Relaxed structures: amorphous Sb32Ge25Ga13Se30

A learned potential made each cell by melting and quenching, and DFT then relaxed it at 0 K.

A cell of the glass, with its volume free (Ga13Ge24Sb31Se29), relaxed in r2SCAN+rVV10:
97
Lattice="13.8532 0 0 0 13.8532 0 0 0 13.8532" pbc="T T T"
Sb 2.836 13.644 0.217
Sb 12.227 0.104 0.315
Ge 6.871 13.586 0.437
Se 6.014 5.901 0.467
Ga 11.514 6.41 0.64
Sb 9.454 9.94 0.709
Sb 0.983 11.534 0.659
Ge 8.082 5.002 1.21
Ge 13.813 8.635 1.451
Ge 13.683 2.153 1.671
Sb 10.21 1.79 1.906
Se 9.519 6.795 1.872
Se 4.03 2.918 1.967
Ge 11.816 10.082 2.034
Sb 4.772 12.82 2.135
Ge 2.174 1.43 2.264
Se 2.981 6.628 2.262
Sb 4.846 9.978 2.3
Sb 8.385 12.025 2.301
Se 13.134 6.39 2.478
Sb 7.322 1.616 2.727
Sb 12.874 12.476 2.675
Ga 2.139 10.387 2.828
Sb 12.116 3.398 3.462
Ge 7.478 4.15 3.489
Ga 3.555 4.666 3.502
Ge 2.2 8.167 3.925
Sb 6.209 7.488 4.098
Se 10.92 9.317 4.142
Sb 10.313 13.33 4.097
Ge 3.083 13.746 4.128
Ga 12.059 7.205 4.594
Se 1.419 4.357 4.667
Sb 6.826 11.672 4.767
Se 5.621 4.938 4.898
Sb 9.499 3.872 5.176
Sb 1.602 11.706 5.228
Sb 7.827 0.546 5.336
Se 4.762 1.271 5.286
Sb 12.671 1.279 5.406
Ge 4.05 8.244 5.554
Se 0.368 7.859 5.667
Ge 10.149 6.335 5.984
Ge 8.122 7.852 6.033
Sb 11.036 11.298 6.14
Sb 1.424 2.281 6.379
Ge 8.525 10.298 6.354
Sb 4.135 10.807 6.378
Ga 1.453 5.874 6.671
Se 3.638 6.607 7.251
Ga 4.606 0.777 7.607
Ga 13.57 10.815 7.596
Se 9.951 13.307 7.94
Sb 11.449 1.739 7.996
Sb 9.041 3.314 7.966
Se 2.478 13.728 8.088
Se 11.57 9.133 8.209
Sb 0.194 4.139 8.301
Sb 6.778 7.504 8.332
Sb 10.784 5.665 8.517
Se 6.344 13.363 8.674
Se 5.035 2.942 8.764
Sb 7.624 10.189 8.878
Se 13.352 13.015 9.004
Sb 4.115 9.932 9.232
Ge 1.437 10.03 9.33
Ga 7.155 1.786 9.609
Se 0.684 7.737 9.652
Ge 8.658 6.519 9.909
Ga 10.002 9.582 9.971
Ga 11.152 13.061 10.036
Ga 4.858 12.214 10.43
Ge 2.902 13.655 10.476
Ge 1.644 3.743 10.62
Ge 3.65 2.244 10.692
Se 4.266 6.1 10.846
Se 8.012 4.551 11.112
Sb 0.751 12.038 11.121
Se 10.733 1.309 11.183
Se 11.394 11.079 11.397
Ge 4.511 8.399 11.61
Sb 8.122 12.456 11.577
Se 0.27 2.039 11.692
Se 9.297 7.99 11.654
Ge 8.347 1.301 11.801
Ga 0.891 7.52 11.975
Ga 5.821 4.849 12.176
Se 5.1 2.503 12.525
Se 1.587 5.191 12.652
Ge 5.844 11.753 12.682
Se 2.519 9.051 12.832
Se 11.409 4.58 12.896
Se 12.637 8.153 13.11
Ge 10.135 12.165 13.288
Ge 13.661 3.598 13.457
Ge 9.309 3.238 13.605
Sb 6.235 9.249 13.627

A cell of the glass, with its volume free (Ga13Ge26Sb33Se31), relaxed in r2SCAN+rVV10:
103
Lattice="14.2196 0 0 0 14.2196 0 0 0 14.2196" pbc="T T T"
Se 1.038 7.596 0.072
Ge 13.145 3.37 0.193
Ge 13.588 9.37 0.235
Ge 2.257 11.797 0.453
Se 4.171 10.218 0.75
Sb 3.992 0.912 0.874
Sb 9.59 5.746 0.933
Sb 3.726 6.095 1.416
Sb 1.143 4.429 1.511
Sb 6.792 6.114 1.558
Sb 11.416 1.913 1.776
Ga 8.129 12.213 1.767
Se 9.9 10.665 1.912
Sb 1.48 1.573 1.988
Sb 6.284 3.344 2.284
Sb 13.363 12.498 2.251
Se 8.426 0.332 2.361
Ga 3.536 8.499 2.539
Ge 1.729 12.972 2.636
Sb 11.068 7.369 2.79
Sb 13.107 9.703 2.841
Ge 10.207 3.996 2.896
Se 6.382 11.642 3.412
Ge 1.403 9.156 3.632
Sb 4.289 4.701 3.889
Ge 0.267 5.071 3.982
Ge 6.938 7.208 3.962
Ga 6.676 13.997 4.026
Ge 12.003 5.224 4.148
Se 4.933 1.331 4.424
Sb 12.718 1.63 4.392
Se 5.094 8.644 4.435
Sb 8.213 3.145 4.494
Sb 11.69 13.187 4.474
Ge 2.403 0.891 4.556
Ge 1.532 11.43 4.615
Ge 9.226 7.939 4.653
Ge 1.962 3.399 4.889
Ge 0.99 7.245 5.155
Se 3.734 11.814 5.307
Se 9.596 10.152 5.517
Ga 7.506 11.26 5.62
Sb 6.786 5.331 5.821
Se 8.093 13.589 6.049
Ge 10.82 2.325 6.329
Sb 13.831 12.352 6.342
Ge 11.493 4.728 6.507
Sb 3.253 6.516 6.485
Sb 13.093 8.134 6.636
Sb 9.412 6.365 6.825
Sb 1.519 4.335 7.397
Se 6.046 10.409 7.441
Sb 0.448 0.63 7.588
Se 6.824 2.521 7.601
Ga 3.925 11.675 7.66
Se 4.295 14.157 7.773
Ga 6.717 0.18 7.874
Ge 14.134 10.198 8.017
Ge 10.554 8.505 8.186
Ge 12.229 1.485 8.291
Sb 13.254 5.56 8.44
Se 3.14 8.138 8.523
Sb 8.793 3.255 9.103
Se 4.914 4.697 9.302
Se 11.012 13.83 9.276
Ga 2.82 3.387 9.494
Sb 2.117 10.968 9.454
Se 7 7.616 9.655
Ga 6.799 10.053 9.74
Se 12.446 10.647 9.708
Ge 3.496 0.998 9.832
Se 11.056 6.878 9.998
Ga 4.671 7.015 9.979
Se 7.314 13.654 10.036
Sb 1.239 13.723 10.153
Ge 9.23 0.838 10.271
Sb 12.332 3.242 10.297
Se 9.013 10.654 10.378
Ge 6.694 3.684 10.743
Se 0.41 7.525 10.752
Ga 12.442 8.609 10.952
Se 5.034 10.943 11.102
Sb 5.501 1.443 11.683
Ge 8.427 7.116 11.761
Sb 1.78 3.88 11.956
Ge 1.991 8.862 12.212
Sb 14.004 1.854 12.264
Se 4.016 7.238 12.311
Se 9.65 1.06 12.622
Se 7.075 5.147 12.582
Ga 0.154 5.96 12.633
Ge 8.614 10.889 12.696
Ga 5.164 9.356 12.867
Sb 0.282 11.299 12.874
Se 12.161 5.269 13.239
Se 3.112 13.501 13.224
Se 11.55 8.749 13.275
Sb 4.173 3.309 13.498
Se 7.445 8.867 13.542
Ge 7.475 0.808 13.842
Se 7.014 12.454 13.766
Sb 12.443 13.091 13.827
Ga 10.709 11.054 13.915

A cell of the glass, with its volume free (Ga13Ge24Sb31Se29), relaxed in r2SCAN+rVV10:
97
Lattice="13.8341 0 0 0 13.8341 0 0 0 13.8341" pbc="T T T"
Ge 10.188 8.557 0.132
Se 1.656 10.627 0.212
Se 11.489 4.855 0.73
Se 5.599 8.47 0.66
Ge 5.312 10.897 0.707
Se 2.721 0.258 0.783
Se 12.524 8.412 0.848
Sb 12.062 12.886 1.01
Ge 7.674 11.557 1.098
Sb 7.145 0.35 1.355
Ge 0.722 2.031 1.354
Sb 7.587 3.78 1.425
Ge 2.223 5.728 1.775
Ge 10.199 3.214 1.874
Se 2.816 3.296 1.972
Se 7.995 6.444 2.176
Sb 9.11 9.668 2.416
Ga 11.265 1.043 2.525
Sb 4.022 11.246 2.964
Ge 11.262 11.203 2.971
Sb 4.854 0.177 3.13
Ga 12.988 7.332 3.094
Ga 5.914 7.641 3.105
Se 0.256 5.146 3.332
Se 0.996 8.835 3.437
Sb 0.892 12.816 3.384
Se 6.765 3.288 3.837
Se 9.253 0.387 3.932
Sb 13.475 1.53 3.925
Ga 13.381 10.622 4.108
Se 10.593 4.041 4.221
Ga 9.415 6.168 4.159
Se 4.374 6.256 4.337
Sb 6.305 10.049 4.272
Se 11.132 7.798 4.496
Ga 8.804 2.586 4.987
Ge 10.569 12.391 5.111
Ge 1.472 5.138 5.628
Sb 6.325 13.663 5.621
Ge 1.996 13.474 5.656
Sb 2.371 2.29 5.763
Ga 5.876 5.18 5.91
Se 7.965 6.514 6.054
Se 9.287 10.547 6.064
Sb 4.295 9.988 6.325
Sb 5.221 2.407 6.441
Sb 1.997 8.154 6.435
Ge 4.088 12.663 6.618
Se 13.237 4.856 6.847
Sb 13.76 10.202 6.844
Sb 11.839 0.17 6.887
Se 8.373 2.855 7.316
Ge 0.391 12.815 7.386
Ge 9.385 5.16 7.716
Ge 8.121 10.767 8.24
Se 5.207 5.385 8.251
Sb 6.018 8.95 8.283
Ge 2.02 2.214 8.449
Sb 10.598 12.351 8.841
Ge 0.293 4.031 8.918
Sb 7.357 13.314 8.931
Sb 3.295 7.728 9.05
Se 11.13 7.928 9.028
Ge 12.245 10.173 9.054
Sb 4.32 13.282 9.179
Sb 4.592 2.361 9.26
Ga 7.493 5.405 9.351
Sb 1.308 13.751 9.727
Se 1.366 5.987 9.921
Ga 9.19 9.181 10.006
Sb 11.661 4.238 10.14
Sb 2.364 10.265 10.139
Sb 9.237 2.191 10.198
Se 12.8 1.308 10.335
Sb 5.182 10.009 10.899
Se 7.255 3.608 11.009
Se 7.727 7.433 10.95
Ga 11.821 13.081 11.021
Ge 11.697 6.726 11.174
Ge 6.865 12.24 11.321
Sb 12.876 10.685 11.617
Ga 2.483 4.889 11.812
Se 2.353 2.507 11.862
Ge 10.279 10.076 12.03
Se 4.682 5.603 12.303
Ge 1.875 8.884 12.382
Ga 13.651 7.523 12.622
Ga 4.127 7.88 12.617
Se 5.949 0.231 12.657
Sb 12.615 3.068 12.663
Sb 9.478 6.233 12.731
Ge 8.725 11.77 12.76
Se 9.943 2.052 12.863
Sb 3.416 12.141 12.863
Ge 10.385 13.498 12.892
Se 0.754 5.36 13.494
Ge 4.023 2.279 13.722

A cell of the glass, with its volume free (Ga13Ge26Sb33Se31), relaxed in r2SCAN+rVV10:
103
Lattice="14.2204 0 0 0 14.2204 0 0 0 14.2204" pbc="T T T"
Ge 8.514 8.495 0.15
Se 7.84 10.902 0.057
Sb 6.849 1.613 0.285
Ga 10.83 7.578 0.446
Sb 2.648 6.893 0.634
Sb 12.22 2.99 0.689
Sb 8.327 4.071 0.725
Sb 12.264 13.087 0.669
Ge 4.364 8.904 0.815
Sb 0.191 4.816 0.996
Se 1.372 11.648 1.206
Sb 9.819 0.331 1.295
Sb 12.955 8.945 1.352
Sb 6.685 8.117 2.049
Ga 8.958 12.087 2.005
Se 4.948 12.668 1.978
Ga 3.368 10.728 2.141
Ge 1.708 1.025 2.269
Sb 4.162 5.018 2.28
Se 10.456 5.962 2.259
Ge 6.863 5.442 2.536
Ge 1.886 3.488 2.691
Sb 12.973 6.442 2.926
Ge 13.656 0.234 2.978
Ge 6.935 12.345 3.426
Ge 3.617 14.17 3.378
Sb 10.955 10.988 3.59
Ge 9.572 0.738 3.934
Se 12.965 2.477 3.872
Se 1.36 7.432 4.034
Sb 5.138 2.007 4.11
Sb 8.797 9.102 4.123
Ge 0.249 10.084 4.103
Ge 7.18 0.376 4.347
Ge 8.544 5.034 4.468
Se 3.002 10.479 4.515
Ga 3.271 6.088 4.564
Se 14.185 12.865 4.786
Se 2.053 3.878 5.15
Ge 10.502 13.072 5.304
Sb 10.394 2.69 5.547
Sb 2.513 12.872 5.499
Se 4.836 7.748 5.641
Sb 6.863 10.703 5.564
Ga 13.948 3.376 5.912
Se 6.657 4.247 6.031
Se 8.89 7.075 5.971
Se 13.254 9.287 6.117
Ga 0.145 7.187 6.183
Sb 3.682 1.517 6.615
Se 12.816 5.363 6.556
Ge 7.293 0.097 6.764
Ge 11.659 0.646 6.821
Ga 6.638 6.537 6.853
Sb 8.78 12.151 7.175
Se 13.918 1.369 7.321
Sb 8.296 2.405 7.639
Ge 3.431 8.44 7.605
Se 5.124 13.776 7.581
Se 1.94 6.64 7.767
Se 2.292 10.498 7.912
Sb 4.163 3.958 8.208
Se 12.355 11.654 8.773
Sb 1.428 3.71 9.143
Sb 10.421 0.88 9.208
Se 6.328 6.563 9.226
Se 9.737 8.63 9.312
Se 6.107 10.512 9.345
Ge 4.939 8.465 9.484
Se 9.249 4.875 9.575
Se 13.658 8.223 9.632
Sb 2.064 1.001 9.824
Se 5.701 2.469 9.78
Sb 12.121 3.111 10.012
Ga 1.356 9.774 10.033
Ga 11.809 9.741 10.124
Ge 11.87 13.211 10.468
Ga 7.914 9.715 10.71
Sb 6.974 13.556 10.836
Ga 7.707 3.57 10.952
Ge 9.605 6.813 11.007
Sb 13.668 0.904 11.107
Ge 3.169 8.472 11.195
Se 0.873 11.724 11.341
Ge 4.076 1.674 11.53
Ga 13.694 6.91 11.691
Sb 0.952 4.683 11.861
Ge 8.539 11.718 12.055
Sb 8.538 1.34 12.162
Sb 3.428 6.04 12.213
Ge 7.588 7.676 12.211
Se 4.805 13.701 12.251
Sb 10.878 3.822 12.549
Se 11.574 9.997 12.475
Ge 11.466 6.424 12.563
Ge 10.907 12.293 12.559
Sb 6.688 5.124 12.827
Se 4.028 10.072 12.861
Ga 1.615 10.685 13.3
Se 0.435 8.43 13.534
Sb 4.575 3.24 13.686
Ge 13.602 0.976 13.78
Se 1.786 0.969 14.1

A cell of the glass, with its volume free (Ga13Ge24Sb31Se29), relaxed in r2SCAN+rVV10:
97
Lattice="13.8047 0 0 0 13.8047 0 0 0 13.8047" pbc="T T T"
Ga 12.694 1.033 0.03
Sb 12.379 12.161 0.163
Se 5.484 6.572 0.322
Se 5.788 12.53 0.615
Ga 0.874 6.632 0.695
Ga 2.111 9.603 0.715
Ga 5.691 10.109 0.881
Ga 9.889 3.879 1.169
Ga 7.696 7.092 1.225
Se 2.491 2.226 1.617
Se 7.879 9.412 1.595
Se 13.68 8.62 1.676
Sb 5.298 2.913 1.832
Sb 8.711 0.255 1.892
Se 3.915 9.228 2.212
Ga 4.597 5.455 2.377
Se 2.11 5.561 2.512
Sb 3.239 13.674 2.596
Sb 13.025 1.981 2.711
Se 7.951 3.473 2.681
Sb 11.843 4.578 2.826
Ge 7.859 5.881 3.295
Se 10.687 7.82 3.531
Sb 10.703 11.26 3.496
Sb 1.222 10.999 3.636
Sb 10.913 0.351 3.77
Sb 6.968 13.027 4.019
Se 1.1 13.512 4.132
Se 5.791 6.521 4.207
Ge 13.084 7.789 4.174
Sb 6.249 10.213 4.545
Sb 4.76 1.266 4.666
Ge 12.787 10.271 4.752
Ge 9.525 6.322 5.017
Ge 1.682 6.143 5.059
Ge 0.109 2.468 5.324
Sb 10.486 3.859 5.33
Se 3.585 4.558 5.374
Se 3.266 8.173 5.481
Ge 2.542 2.462 5.778
Ge 9.842 11.529 6.033
Sb 8.725 0.18 6.072
Sb 1.941 10.295 6.288
Ge 4.452 11.215 6.326
Sb 12.945 4.683 6.53
Ge 8.104 9.83 6.462
Sb 6.407 3.914 6.798
Se 4.571 13.515 6.837
Sb 12.913 0.38 6.919
Ge 8.633 7.463 7.006
Sb 12.181 11.294 7.342
Ga 4.339 7.818 7.689
Se 12.678 7.821 7.708
Ge 6.436 6.456 7.752
Se 8.467 3.289 8.331
Sb 2.088 2.599 8.422
Sb 7.417 13.294 8.545
Sb 1.537 13.609 8.462
Se 2.646 6.248 8.712
Ge 10.468 7.491 8.771
Sb 4.368 10.255 8.799
Sb 7.18 10.478 8.906
Sb 4.862 2.872 8.988
Sb 11.484 1.602 9.125
Ge 13.279 4.212 9.275
Ge 0.249 6.72 9.557
Ge 11.02 11.488 9.853
Ge 9.705 13.554 9.903
Sb 10.757 5.185 10.089
Ga 5.848 0.716 10.321
Ga 4.285 5.121 10.31
Ge 13.559 0.36 10.412
Sb 6.511 6.634 10.413
Se 0.9 10.627 10.406
Ge 10.439 9.198 10.561
Se 3.827 13.311 10.748
Sb 8.054 4.219 10.839
Ge 12.931 11.978 11.307
Ga 0.325 8.484 11.371
Ge 7.291 10.973 11.72
Se 8.538 8.885 11.955
Se 0.488 1.933 12.133
Ga 9.209 0.428 12.255
Se 6.951 1.295 12.324
Se 5.112 9.766 12.274
Se 3.386 4.248 12.465
Ge 11.448 6.257 12.484
Se 2.23 7.801 12.821
Sb 11.896 8.822 12.772
Ga 4.118 11.986 12.751
Ge 2.978 1.648 12.925
Se 10.687 2.35 13.114
Ge 5.823 4.194 13.205
Se 13.201 4.991 13.506
Se 9.2 5.714 13.493
Se 1.898 11.882 13.762
Sb 9.474 12.077 13.769

A cell of the glass, with its volume free (Ga13Ge26Sb33Se31), relaxed in r2SCAN+rVV10:
103
Lattice="14.2782 0 0 0 14.2782 0 0 0 14.2782" pbc="T T T"
Sb 13.605 4.675 0.145
Ga 4.753 7.315 0.136
Sb 0.804 13.115 0.414
Sb 10.754 8.774 0.526
Ge 3.114 1.786 1.046
Se 5.531 12.25 1.074
Sb 11.636 12.404 1.208
Sb 13.076 0.655 1.296
Sb 8.924 4.207 1.334
Ga 4.209 10.322 1.252
Sb 5.601 2.917 1.41
Ge 9.172 13.395 1.432
Ga 7.688 11.496 1.821
Sb 1.521 3.754 2.045
Se 5.312 8.373 2.347
Se 1.902 10.003 2.252
Sb 2.917 13.756 2.412
Se 10.535 2.716 2.791
Se 13.484 7.306 3.018
Ge 9.047 0.887 3.129
Ga 11.435 8.501 3.238
Ge 6.667 1.576 3.503
Sb 13.834 2.367 3.524
Se 11.738 11.016 3.583
Ga 3.342 8.687 3.73
Se 7.781 10.544 4.03
Se 5.275 13.954 4.124
Ge 1.355 0.578 4.216
Ge 6.838 6.026 4.18
Ga 1.682 11.192 4.471
Se 4.848 4.528 4.705
Se 2.422 6.672 4.7
Ge 9.74 11.587 4.811
Se 10.017 7.82 5.005
Ga 0.172 7.602 5.132
Se 0.234 12.947 5.065
Se 8.617 4.641 5.245
Ge 9.686 14.037 5.189
Se 3.88 10.5 5.337
Ge 6.033 2.713 5.627
Se 2.375 1.817 5.977
Se 0.361 9.8 6.112
Ge 4.537 0.785 6.163
Se 11.484 4.071 6.264
Ge 6.071 7.292 6.328
Se 11.651 0.319 6.415
Se 7.76 0.169 6.491
Ga 11.066 6.44 6.688
Ge 3.61 7.193 6.837
Se 10.633 10.768 6.847
Ga 2.55 9.426 7.204
Se 6.736 9.467 7.225
Sb 13.873 4.159 7.315
Se 13.587 6.765 7.284
Sb 7.613 3.78 7.478
Ga 10.966 12.892 8.009
Sb 4.336 13.192 8.039
Se 3.143 5.205 8.117
Ge 7.147 6.307 8.33
Sb 7.179 12.416 8.267
Sb 10.037 2.506 8.62
Ge 9.553 6.921 8.682
Sb 1.103 13.296 9.166
Sb 9.731 9.571 9.395
Ge 3.325 10.006 9.441
Ga 5.71 9.311 9.463
Se 6.178 1.981 9.603
Sb 9.129 14.064 9.554
Sb 12.847 12.027 9.663
Se 2.313 2.392 9.848
Sb 12.56 9.173 9.864
Ga 4.202 0.697 10.024
Sb 12.619 4.184 9.989
Ge 3.673 6.091 10.293
Ge 5.994 7.043 10.392
Se 2.05 8 10.39
Se 6.568 11.173 10.856
Ge 0.925 0.88 11.162
Sb 12.62 1.44 11.16
Sb 2.108 11.591 11.178
Sb 9.18 3.595 11.291
Sb 10.17 6.284 11.281
Sb 6.277 3.524 11.699
Sb 0.104 5.519 11.741
Ge 8.774 10.651 11.831
Ge 9.652 13.005 11.911
Sb 2.717 4.162 11.977
Ge 7.684 7.355 12.238
Sb 4.189 13.386 12.168
Sb 12.277 12.755 12.445
Ge 12.313 9.851 12.512
Ga 1.98 8.376 12.837
Se 4.218 9.434 13.219
Ge 2.259 0.541 13.282
Sb 6.263 1.197 13.482
Ge 8.796 0.333 13.617
Ge 12.393 2.41 13.642
Ge 9.911 2.55 13.674
Se 14.223 9.121 13.836
Se 6.66 5.932 13.959
Se 2.588 6.335 14.098
Sb 10.809 5.936 14.234
Sb 8.049 9.471 14.181
